Relaxed structures: Cmcm Fe3Al2Si4(010) on Fm-3m Cu(110)

1 cell of Fe3Al2Si4(010) on 4 of Cu(110), with [100] along [001]; the film is strained by +1.4% and −1.4% in the plane and +0.5% along its normal. The learned potential PET-MAD placed the film on the substrate, for up to three pairs of terminations. DFT then relaxed up to 6 Å on each side of the interface, with the rest of the substrate held and the rest of the film rigid, and the same atoms of each slab alone.

The interface (8 Al, 40 Cu, 12 Fe and 16 Si atoms), relaxed in r2SCAN+rVV10:
76
Lattice="0 3.5694 0 -10.0957 0 0 0 0 38.4" pbc="T T F"
Cu -8.83 1.783 7.181
Cu -6.306 1.783 7.181
Cu -3.782 1.783 7.181
Cu -1.258 1.783 7.181
Cu -10.092 3.568 8.316
Cu -7.568 3.568 8.316
Cu -5.044 3.568 8.316
Cu -2.52 3.568 8.316
Cu -8.829 1.785 9.614
Cu -6.305 1.785 9.614
Cu -3.781 1.785 9.614
Cu -1.257 1.785 9.614
Cu -10.094 0 10.849
Cu -7.57 0 10.849
Cu -5.046 0 10.849
Cu -2.523 0 10.849
Cu -8.834 1.785 12.087
Cu -6.31 1.785 12.087
Cu -3.786 1.785 12.087
Cu -1.262 1.785 12.087
Cu -7.573 0 13.304
Cu -5.029 0 13.354
Cu -2.526 0 13.396
Cu -0.022 0 13.354
Cu -8.857 1.785 14.539
Cu -6.294 1.785 14.539
Cu -3.769 1.784 14.679
Cu -1.287 1.784 14.678
Cu -7.577 3.569 15.736
Cu -5.01 3.569 15.864
Cu -0.05 3.569 15.863
Cu -2.53 3.569 16.019
Cu -8.898 1.784 16.984
Cu -6.262 1.784 16.985
Cu -3.739 1.784 17.328
Cu -1.326 1.784 17.327
Cu -7.582 3.569 18.138
Cu -4.958 3.568 18.391
Cu -0.11 3.569 18.39
Cu -2.534 3.569 18.769
Al -8.89 1.784 19.425
Al -6.277 1.784 19.425
Fe -3.862 1.783 20.39
Fe -1.21 1.784 20.39
Fe -7.584 3.568 20.619
Si -9.938 3.569 20.855
Si -5.23 3.568 20.856
Si -2.536 3.568 21.22
Si -7.584 1.783 21.898
Si -4.878 1.783 22.481
Si -0.195 1.784 22.481
Fe -2.536 1.784 22.848
Fe -8.859 0.001 22.935
Fe -6.31 3.566 22.935
Al -3.939 3.568 23.999
Al -1.133 3.568 23.998
Si -7.586 1.783 24.209
Si -2.533 1.784 25.293
Al -9.009 0.014 25.418
Al -6.162 3.55 25.418
Fe -1.279 0.002 26.538
Fe -7.586 1.783 26.491
Fe -3.797 3.566 26.536
Si -9.965 1.789 26.919
Si -5.205 1.778 26.914
Si -2.54 1.785 27.639
Si -7.589 3.568 27.836
Si -0.18 0 28.621
Si -4.898 3.567 28.615
Fe -8.827 1.781 28.924
Fe -6.342 1.785 28.918
Fe -2.538 0.002 28.96
Al -4.007 1.782 30.184
Al -1.067 1.785 30.192
Si -7.566 3.568 30.151
Si -2.539 3.566 31.324

The strained slab of Cmcm Fe3Al2Si4(010) alone (8 Al, 12 Fe and 16 Si atoms), relaxed in r2SCAN+rVV10:
36
Lattice="0 3.5694 0 -10.0957 0 0 0 0 25.6" pbc="T T F"
Al -8.961 1.782 6.814
Al -6.214 1.781 6.814
Fe -3.872 1.781 7.902
Fe -1.208 1.782 7.901
Fe -7.588 3.566 7.876
Si -9.959 3.566 8.214
Si -5.216 3.566 8.214
Si -2.54 3.566 8.645
Si -7.587 1.781 9.242
Si -4.89 1.78 9.897
Si -0.188 1.782 9.895
Fe -2.539 1.781 10.331
Fe -8.844 3.567 10.311
Fe -6.331 3.564 10.311
Al -3.947 3.566 11.406
Al -1.131 3.566 11.404
Si -7.587 1.78 11.579
Si -2.535 1.781 12.69
Al -9.011 0.011 12.816
Al -6.164 3.547 12.815
Fe -7.588 1.78 13.888
Fe -3.799 3.563 13.934
Fe -1.281 3.568 13.936
Si -9.967 1.786 14.316
Si -5.207 1.774 14.311
Si -2.542 1.781 15.037
Si -7.591 3.565 15.233
Si -4.9 3.563 16.013
Si -0.182 3.566 16.018
Fe -8.829 1.778 16.322
Fe -6.344 1.782 16.316
Fe -2.54 3.568 16.358
Si -7.568 3.565 17.548
Al -4.009 1.779 17.582
Al -1.069 1.782 17.59
Si -2.541 3.563 18.721

The interface (8 Al, 40 Cu, 12 Fe and 16 Si atoms), relaxed in r2SCAN+rVV10:
76
Lattice="0 3.5694 0 -10.0957 0 0 0 0 38.4" pbc="T T F"
Cu -8.83 1.783 7.506
Cu -6.306 1.783 7.506
Cu -3.782 1.783 7.506
Cu -1.258 1.783 7.506
Cu -10.092 3.568 8.641
Cu -7.568 3.568 8.641
Cu -5.044 3.568 8.641
Cu -2.52 3.568 8.641
Cu -8.829 1.785 9.938
Cu -6.305 1.785 9.938
Cu -3.781 1.785 9.938
Cu -1.257 1.785 9.938
Cu -10.094 0 11.174
Cu -7.57 0 11.174
Cu -5.046 0 11.174
Cu -2.523 0 11.174
Cu -8.834 1.785 12.412
Cu -6.31 1.785 12.412
Cu -3.786 1.785 12.412
Cu -1.262 1.785 12.412
Cu -2.524 0.001 13.649
Cu -10.094 0.001 13.689
Cu -7.58 0.001 13.688
Cu -5.06 0.001 13.662
Cu -8.843 1.786 14.94
Cu -6.325 1.786 14.931
Cu -3.794 1.786 14.88
Cu -1.263 1.786 14.927
Cu -2.521 0.002 16.122
Cu -7.583 0.002 16.205
Cu -5.096 0.002 16.159
Cu -0.005 0.002 16.216
Cu -3.829 1.786 17.305
Cu -8.836 1.788 17.471
Cu -6.338 1.787 17.494
Cu -1.267 1.787 17.474
Cu -2.579 0.003 18.619
Cu -7.556 0.004 18.705
Cu -10.064 0.004 18.769
Cu -5.162 0.003 18.765
Si -3.927 1.787 19.586
Al -8.479 1.79 20.048
Al -1.137 1.79 20.091
Fe -5.686 1.791 21.197
Fe -9.576 0.006 21.323
Si -7.178 0.006 21.487
Fe -3.147 1.791 21.583
Si -1.768 0.006 21.801
Si -4.482 0.007 22.184
Si -9.467 1.791 22.637
Si -6.801 1.791 23.237
Si -1.999 1.791 23.49
Fe -8.215 0.007 23.686
Fe -0.608 0.007 23.805
Fe -4.479 1.791 23.758
Al -5.902 0.007 24.812
Al -3.098 0.006 24.871
Si -9.506 1.792 25.006
Si -4.472 1.791 26.111
Al -8.095 0.007 26.242
Al -0.854 0.007 26.244
Fe -9.523 1.792 27.332
Fe -5.74 0.009 27.379
Fe -3.209 0.005 27.381
Si -7.151 1.794 27.751
Si -1.797 1.791 27.755
Si -4.476 1.793 28.434
Si -9.525 0.007 28.683
Si -6.85 0.011 29.467
Si -2.102 0.006 29.47
Fe -4.474 0.009 29.803
Fe -8.269 1.797 29.766
Fe -0.68 1.788 29.772
Al -5.844 1.795 30.863
Al -3.106 1.791 30.866
Si -9.503 0.008 31.001

The strained slab of Cmcm Fe3Al2Si4(010) alone (8 Al, 12 Fe and 16 Si atoms), relaxed in r2SCAN+rVV10:
36
Lattice="0 3.5694 0 -10.0957 0 0 0 0 24" pbc="T T F"
Si -4.487 0.006 6.514
Al -8.152 1.791 6.667
Al -0.814 1.791 6.668
Fe -9.532 0.007 7.681
Fe -5.726 1.791 7.747
Fe -3.243 1.791 7.747
Si -7.141 0.007 8.036
Si -1.827 0.006 8.034
Si -4.483 0.006 8.867
Si -9.531 1.791 9.057
Si -6.84 1.791 9.751
Si -2.129 1.791 9.75
Fe -8.279 0.007 10.14
Fe -0.69 0.007 10.14
Fe -4.484 1.791 10.229
Al -5.908 0.007 11.292
Al -3.062 0.006 11.291
Si -9.534 1.792 11.424
Si -4.483 1.791 12.54
Al -8.106 0.007 12.671
Al -0.865 0.007 12.672
Fe -5.751 0.008 13.808
Fe -3.22 0.005 13.81
Fe -9.534 1.792 13.761
Si -7.162 1.794 14.179
Si -1.808 1.791 14.183
Si -4.487 1.793 14.863
Si -9.536 0.007 15.111
Si -6.861 0.01 15.895
Si -2.113 0.006 15.898
Fe -4.485 0.009 16.232
Fe -8.279 1.796 16.194
Fe -0.691 1.787 16.2
Al -5.855 1.794 17.292
Al -3.117 1.791 17.294
Si -9.514 0.008 17.43

The interface (8 Al, 40 Cu, 12 Fe and 16 Si atoms), relaxed in r2SCAN+rVV10:
76
Lattice="0 3.5694 0 -10.0957 0 0 0 0 38.4" pbc="T T F"
Cu -8.83 1.783 7.329
Cu -6.306 1.783 7.329
Cu -3.782 1.783 7.329
Cu -1.258 1.783 7.329
Cu -10.092 3.568 8.464
Cu -7.568 3.568 8.464
Cu -5.044 3.568 8.464
Cu -2.52 3.568 8.464
Cu -8.829 1.785 9.761
Cu -6.305 1.785 9.761
Cu -3.781 1.785 9.761
Cu -1.257 1.785 9.761
Cu -10.094 0 10.996
Cu -7.57 0 10.996
Cu -5.046 0 10.996
Cu -2.523 0 10.996
Cu -8.834 1.785 12.235
Cu -6.31 1.785 12.235
Cu -3.786 1.785 12.235
Cu -1.262 1.785 12.235
Cu -10.073 0 13.438
Cu -2.547 0 13.438
Cu -7.552 0 13.56
Cu -5.067 0 13.56
Cu -1.262 1.785 14.628
Cu -8.789 1.785 14.767
Cu -3.83 1.785 14.766
Cu -6.31 1.785 14.899
Cu -10.059 0.001 15.854
Cu -2.561 0.001 15.854
Cu -7.543 0.001 16.2
Cu -5.076 0.001 16.2
Cu -1.262 1.786 17.009
Cu -8.771 1.786 17.316
Cu -3.848 1.786 17.315
Cu -6.309 1.786 17.637
Cu -10.093 0.001 18.245
Cu -2.525 0.001 18.245
Cu -7.642 0.002 18.97
Cu -4.976 0.002 18.97
Si -1.261 1.787 19.346
Si -6.309 1.787 20.158
Al -9.797 0.002 20.555
Al -2.819 0.002 20.556
Fe -1.26 1.787 21.647
Fe -7.549 0.003 21.666
Fe -5.067 0.002 21.666
Si -8.96 1.787 22.062
Si -3.656 1.787 22.062
Si -6.308 1.787 22.632
Si -1.26 0.002 22.992
Si -8.667 0.003 23.714
Si -3.948 0.002 23.713
Fe -6.308 0.003 24.107
Fe -2.51 1.787 24.091
Fe -0.01 1.787 24.091
Al -7.728 1.788 25.229
Al -4.887 1.787 25.229
Si -1.259 0.002 25.375
Si -6.306 0.002 26.454
Al -9.951 1.788 26.621
Al -2.666 1.787 26.624
Fe -1.261 0.002 27.703
Fe -7.576 1.791 27.716
Fe -5.041 1.786 27.718
Si -9.003 0.006 28.113
Si -3.613 0.003 28.118
Si -6.309 0.006 28.765
Si -1.263 1.787 29.339
Si -8.685 1.792 29.804
Si -3.936 1.789 29.811
Fe -10.03 0.007 30.115
Fe -2.585 0.004 30.121
Fe -6.31 1.792 30.121
Al -7.667 0.008 31.174
Al -4.959 0.005 31.177

The strained slab of Cmcm Fe3Al2Si4(010) alone (8 Al, 12 Fe and 16 Si atoms), relaxed in r2SCAN+rVV10:
36
Lattice="0 3.5694 0 -10.0957 0 0 0 0 25.6" pbc="T T F"
Si -1.262 1.787 6.741
Al -9.892 0.002 7.928
Al -2.684 0.002 7.961
Si -5.986 1.787 7.973
Fe -7.557 0.002 9.213
Fe -5.052 0.002 9.227
Fe -1.26 1.787 9.239
Si -8.999 1.787 9.516
Si -3.597 1.787 9.538
Si -6.374 1.787 10.304
Si -1.249 0.002 10.546
Si -8.656 0.002 11.22
Si -3.942 0.002 11.239
Fe -10.089 1.787 11.631
Fe -2.508 1.787 11.638
Fe -6.3 0.002 11.683
Al -7.749 1.787 12.781
Al -4.864 1.787 12.778
Si -1.256 0.002 12.926
Si -6.303 0.002 14.006
Al -9.948 1.788 14.173
Al -2.664 1.786 14.175
Fe -1.259 0.001 15.255
Fe -7.573 1.791 15.267
Fe -5.038 1.786 15.27
Si -9.001 0.005 15.664
Si -3.61 0.003 15.67
Si -6.307 0.005 16.317
Si -1.26 1.787 16.891
Si -8.683 1.792 17.355
Si -3.934 1.789 17.363
Fe -10.027 0.007 17.666
Fe -2.582 0.004 17.672
Fe -6.307 1.791 17.673
Al -7.665 0.008 18.726
Al -4.957 0.005 18.728
